Relaxed structures: amorphous Ge32Se47S21

A learned potential made each cell by melting and quenching, and DFT then relaxed it at 0 K.

A cell of the glass, with its volume free (32 Ge, 21 S and 47 Se atoms), relaxed in r2SCAN+rVV10:
100
Lattice="14.3433 0 0 0 14.3433 0 0 0 14.3433" pbc="T T T"
Se 6.78 3.95 0.075
Se 2.238 3.779 0.244
Se 4.05 10.128 0.178
S 13.639 6.43 0.309
S 9.925 1.798 0.481
Ge 12.588 4.486 0.456
Ge 13.955 13.48 0.525
Ge 8.135 0.464 0.646
Ge 1.433 5.941 0.813
Se 10.442 5.373 0.984
Se 9.017 12.643 1.019
Se 2.767 12.598 1.421
Ge 0.856 2.323 1.453
Se 5.226 7.086 1.758
S 13.247 3.167 2.138
Ge 6.664 3.155 2.306
Ge 4.816 9.336 2.326
S 13.067 13.706 2.535
Se 6.813 0.832 2.584
Se 8.272 8.195 2.726
Se 1.754 6.34 3.078
Ge 0.802 8.632 3.102
S 11.566 10.313 3.149
S 4.682 3.771 3.191
Se 1.927 1.475 3.391
Se 8.06 4.696 3.502
Se 6.664 10.333 3.452
Ge 3.155 11.907 3.551
S 3.101 9.579 3.824
Ge 10.167 8.675 3.911
Ge 0.327 14.185 4.014
Se 11.395 6.638 4.059
Se 5.262 12.369 4.447
Ge 5.991 4.878 4.603
Se 10.089 13.426 4.815
Se 1.324 12.309 5.029
S 5.341 6.925 5.121
Ge 11.038 11.25 5.077
Se 13.432 1.077 5.642
Se 0.369 8.472 5.608
Ge 12.94 6.982 5.817
Se 9.766 2.832 5.857
S 9.765 9.65 5.923
S 13.355 4.754 6.014
Se 3.698 0.542 6.297
Se 2.831 4.524 6.254
Ge 11.861 13.844 6.365
S 6.066 3.654 6.5
S 12.715 11.79 6.47
Se 7.496 14.127 6.741
Ge 6.438 7.202 7.049
Ge 8.165 4.075 7.097
S 8.504 6.283 7.125
Se 6.524 9.557 7.264
Ge 2.929 2.493 7.428
Ge 0.746 4.615 7.373
Ge 9.18 1.293 7.572
S 11.793 7.533 7.705
Ge 5.489 0.366 7.865
Se 2.947 9.778 7.95
Se 11.021 0.14 8.498
Se 0.834 2.5 8.479
Se 1.517 13.281 8.551
S 5.217 6.749 8.875
Ge 4.968 8.993 8.964
Se 8.283 2.822 9.128
Se 0.768 6.227 9.07
Se 4.759 2.491 9.18
Ge 12.744 6.208 9.211
S 11.869 4.132 9.286
S 5.253 13.089 9.363
Se 1.194 9.435 9.463
Se 11.821 10.151 9.63
Ge 3.244 13.674 10.141
Ge 0.953 11.677 10.193
S 8.809 8.374 10.57
Se 12.841 12.03 10.663
Se 3.548 1.561 10.96
Se 5.269 10.1 11.02
Ge 10.069 10.072 11.294
Ge 11.48 4.627 11.445
Se 12.167 6.913 11.378
Se 8.972 12.164 11.384
Se 9.163 4.338 11.873
Ge 7.008 8.704 11.882
Se 2.4 12.411 11.952
Se 5.956 6.681 12.374
Se 12.779 3.206 12.806
Se 6.868 0.514 12.969
Ge 12.653 11.489 13.142
Se 2.347 7.027 13.255
Se 11.184 9.693 13.385
Ge 7.876 11.733 13.496
Se 5.763 12.826 13.476
S 12.069 13.564 13.609
Ge 4.483 7.789 13.96
Se 7.753 9.435 13.998
S 0.838 0.819 14.123
Ge 9.127 3.78 14.164
S 0.222 11.378 14.302

A cell of the glass, with its volume free (32 Ge, 21 S and 47 Se atoms), relaxed in r2SCAN+rVV10:
100
Lattice="14.3754 0 0 0 14.3754 0 0 0 14.3754" pbc="T T T"
Se 12.073 8.803 0.342
Se 5.815 6.993 0.501
Ge 8.474 10.945 0.637
Ge 11.373 1.636 1.096
Ge 8.482 3.881 1.073
Se 1.741 7.215 1.273
S 6.474 11.468 1.429
S 12.019 13.891 1.534
Ge 5.006 2.893 1.622
Ge 1.546 9.573 1.561
Se 9.704 5.87 1.793
Ge 3.992 7.768 1.824
Se 2.889 3.968 1.935
S 3.717 9.997 1.891
Se 9.3 1.883 2.133
Se 13.249 2.755 2.08
S 6.673 4.115 2.425
Se 1.384 13.925 2.543
Se 9.445 10.026 2.562
Ge 13.591 0.51 2.756
S 4.862 0.94 2.802
S 0.136 10.365 3.112
Ge 7.454 11.026 3.43
S 4.751 6.765 3.683
Se 11.739 7.8 3.852
Ge 3.421 4.987 4.017
Ge 10.353 5.848 4.052
S 8.114 12.968 4.282
Se 4.537 12.429 4.598
Se 12.168 11.495 4.716
Ge 4.503 1.688 4.872
Se 11.634 4.025 4.894
Se 6.576 9.373 4.891
Ge 1.145 13.978 4.89
Se 13.283 0.355 5.09
Se 1.378 5.534 5.074
S 2.838 8.891 5.1
S 4.911 3.855 5.211
Ge 0.971 10.114 5.179
Ge 4.484 10.297 5.619
S 8.839 5.95 5.73
Ge 11.984 9.306 5.679
Ge 6.476 13.164 5.794
Se 2.382 1.355 5.896
Se 6.173 1.015 6.437
Se 1.346 12.132 6.361
Ge 10.272 4.543 6.75
Se 14.086 8.775 6.656
Se 9.993 14.051 6.722
Ge 11.357 12.098 6.839
Se 13.903 3.036 7.342
Ge 1.355 4.566 7.27
Se 10.445 9.939 7.397
S 7.4 12.204 7.614
Se 9.089 2.678 7.708
Se 3.958 10.54 7.954
S 3.13 3.56 8.162
Se 6.937 5.271 8.368
S 7.268 8.844 8.366
Se 11.234 5.816 8.529
Se 12.915 12.983 8.462
S 0.578 6.086 8.728
Ge 6.133 10.753 8.721
Ge 10.986 14.316 8.85
Ge 13.243 4.626 8.952
Se 3.76 7.164 9.226
Se 10.752 2.296 9.337
Ge 6.114 7.252 9.376
Ge 3.821 4.848 9.85
Se 6.023 3.917 10.053
Se 9.496 13.37 10.486
S 2.503 12.001 10.662
S 3.381 1.181 10.917
Se 13.517 3.245 10.86
Se 6.361 11.52 10.972
S 6.793 6.875 11.486
Se 9.557 9.547 11.568
S 13.929 8.301 11.802
Se 2.693 4.779 11.93
Ge 4.217 11.316 11.935
Ge 10.397 11.782 11.981
S 12.619 11.759 12.001
Ge 2.562 13.786 12.025
Se 10.784 5.882 12.31
S 3.872 9.19 12.559
Ge 3.151 2.56 12.656
Ge 12.269 4.061 12.712
Se 0.416 0.096 12.751
Ge 5.87 8.282 12.904
Se 11.413 1.889 13.125
Se 8.198 4.066 13.244
Ge 12.655 7.044 13.179
Ge 13.414 9.986 13.179
Se 8.321 9.015 13.486
Se 5.267 2.285 13.732
Se 4.091 12.946 13.656
Se 9.326 12.773 13.85
Se 1.355 1.804 14.072
Se 0.938 11.015 14.133
Se 13.74 5.193 14.216

A cell of the glass, with its volume free (32 Ge, 21 S and 47 Se atoms), relaxed in r2SCAN+rVV10:
100
Lattice="14.4141 0 0 0 14.4141 0 0 0 14.4141" pbc="T T T"
Ge 13.783 2.615 0.128
Ge 10.09 9.088 0.433
Se 2.561 13.443 0.486
S 8.047 4.079 0.671
Se 13.44 0.366 0.792
Se 8.304 11.951 0.83
Se 3.596 3.592 1.129
Ge 3.858 5.975 1.093
Se 10.678 6.905 1.086
Ge 1.473 11.45 1.194
S 5.915 6.818 1.261
Se 10.569 1.326 1.474
Se 14.012 4.388 1.659
Se 6.817 0.823 1.761
S 14.218 8.14 1.933
Se 8.529 9.93 2.015
Ge 8.533 2.386 2.1
S 14.005 11.779 2.392
Ge 1.819 4.156 2.58
Se 3.203 10.609 2.56
Se 2.456 6.418 2.971
Se 10.377 13.981 3.022
Se 9.307 6.874 3.095
Ge 13.754 9.753 3.369
S 3.942 0.022 3.731
Ge 5.943 0.965 3.926
S 11.584 9.819 3.953
S 8.631 3.207 4.195
Ge 5.351 6.305 4.343
Se 5.33 8.881 4.266
Se 1.337 2.824 4.471
Se 13.073 6.376 4.491
Ge 11.129 7.657 4.453
Ge 2.139 11.142 4.631
S 5.285 2.944 4.773
Se 0.946 13.212 4.817
Ge 3.385 1.782 5.008
Se 11.126 0.469 5.064
S 0.697 9.489 5.125
Se 7.302 14.183 5.448
Ge 8.996 1.421 5.549
Se 7.618 6.377 5.617
Se 8.486 10.319 5.661
Ge 6.84 8.566 5.984
S 3.872 5.953 6.191
Se 3.711 11.438 6.375
Se 10.568 7.334 6.811
Ge 2.302 13.339 6.757
Ge 13.208 6.806 6.96
S 12.681 4.491 7.11
Se 3.159 1.079 7.262
Ge 9.99 9.637 7.316
Se 12.082 10.723 7.487
Se 9.001 2.516 7.681
Ge 4.929 6.589 7.982
S 5.858 8.632 7.997
Se 12.354 0.596 8.442
Se 0.683 12.849 8.442
S 9.003 13.27 8.386
Se 6.432 4.922 8.848
Ge 9.999 0.771 8.928
Ge 12.779 4.366 9.257
Se 8.742 9.665 9.347
Ge 12.318 10.083 9.777
Se 3.506 6.744 9.909
Se 13.355 2.025 10.041
Ge 9.32 11.828 10.114
S 10.752 4.467 10.239
S 6.315 1.309 10.307
Se 0.15 5.505 10.297
Se 0.157 9.529 10.303
Se 11.328 7.976 10.362
Ge 1.865 13.427 10.374
S 2.653 1.102 10.538
Se 3.982 12.321 10.563
Ge 5.328 5.553 10.833
Se 11.473 11.921 11.044
Ge 4.591 0.121 11.13
Ge 13.541 7.525 11.099
S 9.891 1.028 11.173
Ge 11.359 2.679 11.422
Se 7.621 12.507 11.617
Se 6.887 6.932 11.948
Se 0.036 13.178 11.86
Se 4.486 3.912 12.332
Ge 6.183 2.275 12.364
S 8.938 9.116 12.887
Se 1.136 2.308 13.017
Se 8.355 2.908 13.236
S 13.718 7.127 13.284
Ge 7.561 10.807 13.309
Se 5.088 0.445 13.428
Se 11.838 3.615 13.513
S 3.307 7.048 13.604
Se 5.303 10.103 13.61
Ge 0.814 0.039 13.679
Ge 5.458 7.738 13.658
S 1.109 10.288 13.741
Se 11.913 10.513 14.289
Ge 13.763 9.074 14.395

A cell of the glass, with its volume free (32 Ge, 21 S and 47 Se atoms), relaxed in r2SCAN+rVV10:
100
Lattice="14.5251 0 0 0 14.5251 0 0 0 14.5251" pbc="T T T"
Se 3.213 7.949 0.063
Se 9.249 10.784 0.227
Se 9.205 14.518 0.216
Se 5.37 0.415 0.379
Se 11.024 3.678 0.551
Ge 1.854 9.818 0.63
Ge 9.056 2.352 0.697
Ge 12.807 10.381 0.76
Se 4.371 4.687 1.053
Se 2.054 13.819 1.183
S 13.28 12.465 1.4
Se 0.619 5.269 1.542
Se 14.424 8.887 1.609
Se 14.062 1.585 1.662
S 6.492 8.424 1.706
Se 10.743 10.006 1.895
Ge 4.288 8.653 2.042
Se 3.428 10.869 2.107
Ge 12.032 2.574 2.387
S 6.002 4.73 2.533
Se 11.798 6.653 2.496
Ge 2.715 5.443 2.608
S 8.581 2.355 2.881
Se 10.352 1.054 3.283
Ge 13.652 5.527 3.411
Ge 7.325 8.942 3.706
Se 8.33 11.111 3.745
Se 3.388 7.397 3.821
S 12.73 3.64 4.235
S 2.838 3.89 4.224
Ge 5.019 4.135 4.477
Ge 10.951 7.609 4.538
Se 8.624 7.175 4.622
Se 12.11 9.665 4.658
S 0.348 6.589 4.925
Se 12.753 13.755 4.907
Se 5.654 9.334 5.387
Se 5.941 2.315 5.672
Ge 7.005 11.24 5.679
S 5.702 5.764 5.864
Ge 13.571 8.187 5.885
Se 10.88 12.905 6.059
Se 5.671 13.142 6.092
Se 0.723 1.771 6.216
Se 11.779 6.743 6.603
Ge 13.382 0.457 6.849
Se 9.235 4.082 6.756
Se 0.619 9.638 6.759
Ge 6.854 4.154 6.875
S 8.371 11.435 7.504
S 8.223 0.799 7.556
S 11.773 1.884 7.551
Ge 7.274 13.35 7.808
S 3.219 3.657 8.04
Se 2.882 7.07 7.953
Se 3.51 0.007 8.226
Ge 1.958 1.846 8.236
Ge 11.872 12.307 8.192
Se 14.046 13.256 8.339
Ge 10.162 0.927 8.777
Se 14.109 4.727 8.899
Se 11.967 10.088 8.875
Ge 1.929 5.217 9.034
Ge 14.421 10.405 9.043
Ge 8.905 4.327 9.103
S 6.657 4.452 9.077
Se 6.337 8.873 9.134
S 3.107 10.733 9.391
Se 9.875 6.423 9.611
Ge 2.477 8.54 9.787
Se 10.515 13.402 9.868
Ge 5.229 10.735 10.098
Se 6.31 12.971 10.061
Se 0.838 1.367 10.242
Ge 4.358 0.035 10.42
S 0.38 8.512 10.386
Se 9.752 2.572 10.462
Ge 0.287 3.587 10.873
Se 5.446 2.001 11.107
Se 9.161 9.586 11.149
S 2.091 4.854 11.253
Ge 5.627 8.205 11.322
S 3.55 7.473 11.428
Ge 9.001 7.267 11.637
Se 3.176 13.311 12.023
Se 6.85 6.492 12.322
S 5.513 10.266 12.255
S 13.421 3.452 12.645
Se 13.87 14.307 12.748
S 8.36 14.499 12.693
Ge 6.599 1.301 13.079
S 12.491 10.22 13.067
Ge 10.382 9.482 13.164
Se 1.203 11.057 13.23
Se 2.234 2.403 13.621
Se 10.361 7.132 13.571
Ge 14.44 1.82 13.827
Se 7.514 3.393 13.763
Ge 3.237 0.281 13.922
Ge 0.301 12.913 14.407

A cell of the glass, with its volume free (32 Ge, 21 S and 47 Se atoms), relaxed in r2SCAN+rVV10:
100
Lattice="14.4185 0 0 0 14.4185 0 0 0 14.4185" pbc="T T T"
Se 3.337 11.838 0.05
Se 6.373 0.801 0.061
Se 10.914 2.209 0.442
Se 0.148 12.772 0.399
Se 2.405 4.842 0.499
Ge 11.461 9.052 0.517
S 5.328 11.643 1.01
Se 4.471 3.955 1.168
Ge 13.737 10.701 1.24
Ge 10.157 5.254 1.4
Se 0.209 2.104 1.621
Ge 5.376 13.788 1.667
Se 11.68 7.149 1.816
S 4.513 7.755 1.814
Se 7.795 6.224 1.931
S 11.62 10.834 1.917
S 8.315 11.432 1.963
Se 8.062 9.132 2.209
Ge 14.102 14.247 2.187
Se 3.278 0.287 2.29
Ge 11.302 1.763 2.745
Se 0.82 9.703 2.846
S 11.946 14.063 2.769
Ge 4.262 4.663 3.428
Se 3.416 6.919 3.517
Se 6.559 14.283 3.651
Se 9.149 2.006 3.752
Ge 7.871 12.362 3.905
S 12.401 3.174 4.126
S 2.626 3.347 4.202
Ge 7.661 5.633 4.188
Se 3.709 11.32 4.311
Ge 2.785 13.507 4.251
Se 0.428 13.764 4.373
Se 13.741 9.168 4.55
Ge 8.153 9.081 4.596
Se 6.142 3.876 4.697
Se 13.309 6.837 4.651
Se 9.825 13.17 4.955
Ge 10.406 3.434 5.147
S 9.644 5.489 5.278
Se 10.388 9.158 5.446
Se 6.813 7.392 5.51
Se 6.947 10.89 5.492
Ge 2.379 4.016 6.296
Ge 10.278 11.329 6.346
Se 3.437 14.148 6.467
Se 2.238 6.382 6.637
Ge 3.502 11.785 6.642
Ge 14.284 6.645 6.826
Se 0.563 2.655 6.934
Se 12.404 11.981 7.255
Se 1.569 10.581 7.353
Se 10.667 2.715 7.506
Ge 9.398 0.332 7.839
Se 3.995 3.258 7.873
Se 13.576 8.528 8.149
S 13.407 5.071 8.185
S 9.088 11.509 8.269
Se 4.969 11.071 8.378
Se 10.111 6.685 8.769
S 7.354 0.654 8.893
Ge 1.956 2.518 8.861
Ge 10.003 4.388 9.232
Ge 2.939 10.118 9.213
Ge 11.063 12.031 9.188
Ge 12.446 6.776 9.269
Se 1.762 0.334 9.748
Se 3.234 7.808 9.654
S 7.86 4.258 9.802
Se 11.022 14.364 9.889
Ge 7.418 2.169 10.485
S 11.566 3.632 10.645
Se 1.379 3.807 10.774
S 11.811 10.746 10.814
Se 1.934 11.209 11.082
Se 5.084 13.465 11.106
S 5.394 2.614 11.346
Se 8.238 12.109 11.403
S 12.771 6.992 11.457
Ge 1.295 1.624 11.681
Ge 4.014 8.222 11.842
Ge 9.545 14.04 11.819
S 5.423 9.984 11.859
S 8.773 1.654 12.208
Ge 3.984 11.654 12.192
Ge 11.732 5.172 12.314
Se 13.552 0.926 12.392
Ge 10.229 11.203 12.395
Ge 4.871 0.836 12.619
Se 5.235 6.448 12.798
Se 9.671 5.533 13.342
S 2.295 8.336 13.267
Se 9.631 9.184 13.419
Se 2.731 1.256 13.538
S 13.516 4.541 13.573
Se 10.815 13.179 13.621
S 13.395 9.46 13.823
Ge 13.17 2.423 14.18
Ge 3.529 6.857 14.415

A cell of the glass, with its volume free (32 Ge, 21 S and 47 Se atoms), relaxed in r2SCAN+rVV10:
100
Lattice="14.6722 0 0 0 14.6722 0 0 0 14.6722" pbc="T T T"
Se 1.319 8.267 0.053
Se 1.947 0.501 0.809
S 9.198 7.583 0.915
Se 12.646 1.289 1.02
Se 10.354 3.756 1.097
S 4.285 10.535 1.296
S 6.837 5.212 1.4
Ge 5.191 8.474 1.367
Se 3.623 6.715 1.466
Ge 3.977 1.325 1.686
Se 9.029 0.275 1.815
Se 13.379 13.844 1.753
S 12.003 7.083 2.261
S 0.617 5.811 2.547
Ge 7.878 6.823 2.584
Ge 10.877 1.845 2.662
Ge 0.748 14.55 2.742
Se 3.672 3.388 2.81
Ge 10.832 5.235 2.819
S 5.147 14.494 2.825
S 6.489 8.495 3.191
Ge 2.258 7.028 3.402
Se 9.829 10.746 3.518
Se 13.478 11.043 3.619
Ge 13.465 6.284 3.735
Se 1.984 9.367 3.662
S 0.22 1.72 3.906
Se 1.917 12.83 3.921
Ge 8.869 14.102 3.976
Se 9.081 5.932 4.346
Se 7.932 11.921 4.319
Se 12.376 4.287 4.374
Ge 2.198 2.565 4.467
Ge 3.819 14.099 4.574
Ge 11.513 11.773 4.812
Ge 0.043 9.538 5.018
Se 11.047 14.084 4.998
Se 7.696 1.123 5.23
Se 3.211 5.993 5.341
Se 13.775 7.505 5.723
S 3.282 1.189 5.844
Se 1.531 4.447 5.796
Se 5.188 12.768 5.976
Se 14.224 13.82 6.284
S 11.699 10.985 6.919
Ge 6.615 14.52 6.854
Se 6.549 6.965 6.988
Se 0.828 10.376 7.091
Se 13.543 2.836 7.227
Ge 13.688 11.833 7.492
Ge 13.703 0.603 8.055
Se 5.826 5.009 8.054
S 5.416 1.134 8.249
Se 8.254 10.091 8.519
Se 7.984 13.529 8.532
Ge 7.743 7.771 8.886
S 11.708 0.149 8.966
Se 2.189 3.655 9.019
S 14.037 6.012 9.117
Ge 14.494 3.817 9.164
S 9.421 6.352 9.322
Se 2.904 7.421 9.28
Se 0.964 0.281 9.354
Se 11.785 9.047 9.367
S 13.893 11.908 9.718
Se 4.378 12.637 9.816
Ge 6.084 14.296 9.774
Ge 4.765 6.052 9.922
Ge 9.946 10.233 10.189
Ge 12.317 13.281 10.443
Ge 1.031 6.689 10.483
Se 6.17 7.824 10.648
S 13.517 2.985 10.987
S 10.324 12.32 11.008
Se 0.193 8.891 11.09
Ge 0.086 1.158 11.337
Ge 2.536 3.761 11.337
S 6.397 0.957 11.52
S 4.676 4.436 11.49
Ge 9.708 6.813 11.492
Ge 12.533 8.433 11.506
Ge 4.793 11.932 12.017
S 11.838 6.397 12.095
Se 9.175 9.057 12.148
Se 3.62 9.876 12.195
Se 7.172 11.923 12.216
Se 1.275 5.457 12.44
Se 13.24 14.298 12.431
Se 2.109 1.751 12.521
Se 8.386 5.194 12.606
Se 12.283 9.94 13.339
S 4.008 13.42 13.467
Ge 5.872 14.668 13.479
Ge 14.615 9.806 13.595
Se 6.031 8.121 13.85
Se 1.032 11.819 14.129
Se 7.587 13.182 14.197
Ge 7.636 6.476 14.423
Ge 2.754 10.166 14.389
Se 5.426 2.024 14.618
